Relaxed structures from a DFT study of these cases:
- methoxo(methyl)bis(methylcyclopentadienyl)hafnium adsorbed on a full inhibitor layer of trimethoxy(propyl)silane (bound by Si(nPr)(OMe)3 → SiC6H15O3* + ½ H2; 1.9 per nm²) on bare Ru(0001)
- the reaction Hf(MeCp)2Me(OMe) → C14H19HfO* + H* (by C-H scission; Hf(MeCp)2Me(OMe) = methoxo(methyl)bis(methylcyclopentadienyl)hafnium) at a full inhibitor layer of trimethoxy(propyl)silane (bound by Si(nPr)(OMe)3 → SiC6H15O3* + ½ H2; 1.9 per nm²) on bare Ru(0001)
- the reaction [C6H15O3Si]* + Hf(MeCp)2Me(OMe) → Me* + [C6H15O3Si]Hf(MeCp)2(OMe)* (Hf(MeCp)2Me(OMe) = methoxo(methyl)bis(methylcyclopentadienyl)hafnium) at a full inhibitor layer of trimethoxy(propyl)silane (bound by Si(nPr)(OMe)3 → SiC6H15O3* + ½ H2; 1.9 per nm²) on bare Ru(0001)
- the reaction Hf(MeCp)2Me(OMe) → Hf(MeCp)2(OMe)* + Me* (Hf(MeCp)2Me(OMe) = methoxo(methyl)bis(methylcyclopentadienyl)hafnium) at a full inhibitor layer of trimethoxy(propyl)silane (bound by Si(nPr)(OMe)3 → SiC6H15O3* + ½ H2; 1.9 per nm²) on bare Ru(0001)
- methoxo(methyl)bis(methylcyclopentadienyl)hafnium adsorbed on a full inhibitor layer of trimethoxy(propyl)silane (bound by Si(nPr)(OMe)3 → SiC6H15O3* + ½ H2; 1.9 per nm²), less one molecule per cell, on bare Ru(0001)
- the reaction Hf(MeCp)2Me(OMe) → C14H19HfO* + H* (by C-H scission; Hf(MeCp)2Me(OMe) = methoxo(methyl)bis(methylcyclopentadienyl)hafnium) at a full inhibitor layer of trimethoxy(propyl)silane (bound by Si(nPr)(OMe)3 → SiC6H15O3* + ½ H2; 1.9 per nm²), less one molecule per cell, on bare Ru(0001)

They can include metastable forms and reference structures, such as a clean host or a free molecule. Learned potentials proposed many of the starting structures, and made any amorphous part.

A slab (C26H50HfO7Ru100Si2), relaxed in r2SCAN+rVV10 with the first 50 atoms held:
186
Lattice="13.485 0 0 -6.7425 11.6784 0 0 0 27.5" pbc="T T F"
Ru 0 1.557 6
Ru 2.697 1.557 6
Ru 5.394 1.557 6
Ru 8.091 1.557 6
Ru 10.788 1.557 6
Ru -1.349 3.893 6
Ru 1.348 3.893 6
Ru 4.045 3.893 6
Ru 6.742 3.893 6
Ru 9.439 3.893 6
Ru -2.697 6.229 6
Ru 0 6.229 6
Ru 2.697 6.229 6
Ru 5.394 6.229 6
Ru 8.091 6.229 6
Ru -4.046 8.564 6
Ru -1.349 8.564 6
Ru 1.348 8.564 6
Ru 4.045 8.564 6
Ru 6.742 8.564 6
Ru -5.394 10.9 6
Ru -2.697 10.9 6
Ru 0 10.9 6
Ru 2.697 10.9 6
Ru 5.394 10.9 6
Ru 1.348 0.779 8.126
Ru 4.045 0.779 8.126
Ru 6.742 0.779 8.126
Ru 9.439 0.779 8.126
Ru 12.136 0.779 8.126
Ru 0 3.114 8.126
Ru 2.697 3.114 8.126
Ru 5.394 3.114 8.126
Ru 8.091 3.114 8.126
Ru 10.788 3.114 8.126
Ru -1.349 5.45 8.126
Ru 1.348 5.45 8.126
Ru 4.045 5.45 8.126
Ru 6.742 5.45 8.126
Ru 9.439 5.45 8.126
Ru -2.697 7.786 8.126
Ru 0 7.786 8.126
Ru 2.697 7.786 8.126
Ru 5.394 7.786 8.126
Ru 8.091 7.786 8.126
Ru -4.046 10.121 8.126
Ru -1.349 10.121 8.126
Ru 1.348 10.121 8.126
Ru 4.045 10.121 8.126
Ru 6.742 10.121 8.126
Ru 5.397 1.548 10.235
Ru 8.093 1.544 10.24
Ru 2.691 1.556 10.247
Ru 1.344 3.894 10.244
Ru 6.747 3.893 10.239
Ru 9.446 3.893 10.24
Ru -2.681 6.226 10.235
Ru -0.002 6.224 10.244
Ru 5.386 6.236 10.202
Ru -1.349 8.566 10.242
Ru 4.054 8.568 10.24
Ru -2.699 10.9 10.247
Ru 10.791 1.548 10.262
Ru -0.001 1.557 10.251
Ru -1.341 3.895 10.258
Ru 4.036 3.903 10.265
Ru 2.697 6.227 10.264
Ru 8.088 6.231 10.271
Ru -4.045 8.566 10.266
Ru 1.343 8.572 10.271
Ru 6.744 8.56 10.28
Ru -5.407 10.892 10.268
Ru 0.004 10.904 10.252
Ru 2.69 10.899 10.279
Ru 5.394 10.895 10.257
Ru 1.374 0.778 12.279
Ru 4.012 0.783 12.28
Ru 6.692 0.827 12.339
Ru 9.446 0.797 12.345
Ru 12.132 0.78 12.279
Ru 2.704 3.115 12.28
Ru 5.365 3.089 12.292
Ru 8.125 3.126 12.27
Ru 10.793 3.096 12.271
Ru 6.718 5.438 12.328
Ru 9.452 5.426 12.285
Ru 1.366 5.467 12.296
Ru 4.014 5.46 12.344
Ru -2.666 7.811 12.295
Ru 0.018 7.773 12.283
Ru 2.669 7.798 12.29
Ru -4.021 10.149 12.304
Ru -1.378 10.113 12.272
Ru 4.046 10.104 12.291
Ru 0.024 3.109 12.351
Ru -1.375 5.445 12.367
Ru 5.373 7.792 12.385
Ru 8.11 7.797 12.354
Ru 1.329 10.105 12.362
Ru 6.694 10.131 12.381
H 8.096 4.652 13.356
C 5.367 6.375 13.902
H 9.049 7.412 14.085
H 6.23 5.677 14.168
H 5.303 3.04 14.279
H 4.436 5.849 14.29
H -2.426 7.566 14.399
C 6.326 1.074 14.473
C -1.8 5.471 14.517
O 6.331 10.123 14.539
H -0.217 0.493 14.577
O 9.306 0.884 14.635
O 0.132 3.188 14.626
H -4.762 10.517 14.605
H 5.49 0.387 14.692
H -2.813 5.062 14.677
O 1.189 10.371 14.72
H 1.539 1.693 14.827
H -0.746 7.298 14.813
H 2.896 7.573 14.752
H 9.528 2.941 14.876
H -0.658 9.453 14.944
C 5.969 2.46 14.991
C -1.749 6.918 15.011
C 8.392 7.592 14.963
Si 7.822 0.302 15.134
H 10.999 1.959 15.067
H 6.859 3.09 15.101
H 2.158 3.335 15.086
H 3.56 10.135 15.134
H -3.272 9.836 15.248
C 6.178 11.348 15.218
C 9.931 2.005 15.28
C 1.308 2.665 15.267
Hf 5.957 8.185 15.263
H 7.711 5.512 15.398
H 0.772 8.471 15.356
C 0.33 9.465 15.42
Si -0.61 4.446 15.452
C -4.325 10.018 15.487
H 5.128 11.542 15.463
C 3.471 7.972 15.582
C 7.807 6.536 15.724
C -5.016 8.744 15.8
C 3.812 9.316 15.794
O 0.598 5.404 16.02
H 4.223 1.885 16.123
H 6.769 11.363 16.144
C 5.155 2.436 16.283
H 1.126 2.554 16.341
H -4.371 10.72 16.323
H 9.758 1.962 16.355
C -2.113 7.177 16.473
H 0.231 9.764 16.467
H 4.901 3.449 16.611
C 4.032 7.206 16.636
O -1.243 3.589 16.719
H -3.103 6.785 16.715
H -2.12 8.249 16.689
O 7.826 0.415 16.779
H 3.949 6.135 16.754
C 7.437 7.053 16.97
C 7.825 8.425 17.007
C 4.585 9.386 16.983
H 5.716 1.935 17.074
H 10.371 4.427 17.09
H -1.38 6.712 17.138
H 2.106 4.727 17.264
C 1.191 5.328 17.299
H 9.804 0.12 17.379
H 4.982 10.28 17.44
C 4.667 8.085 17.539
C -2.255 3.995 17.616
H 1.455 6.338 17.622
H 1.977 10.438 17.67
C 2.038 11.53 17.661
H 6.981 6.492 17.768
H 7.701 9.105 17.838
H 0.517 4.878 18.035
H 10.896 3.116 18.171
H -1.889 4.736 18.333
H 8.581 0.229 18.665
C 5.137 7.752 18.916
H 5.249 6.676 19.054
H 6.081 8.235 19.174
H 4.392 8.095 19.639
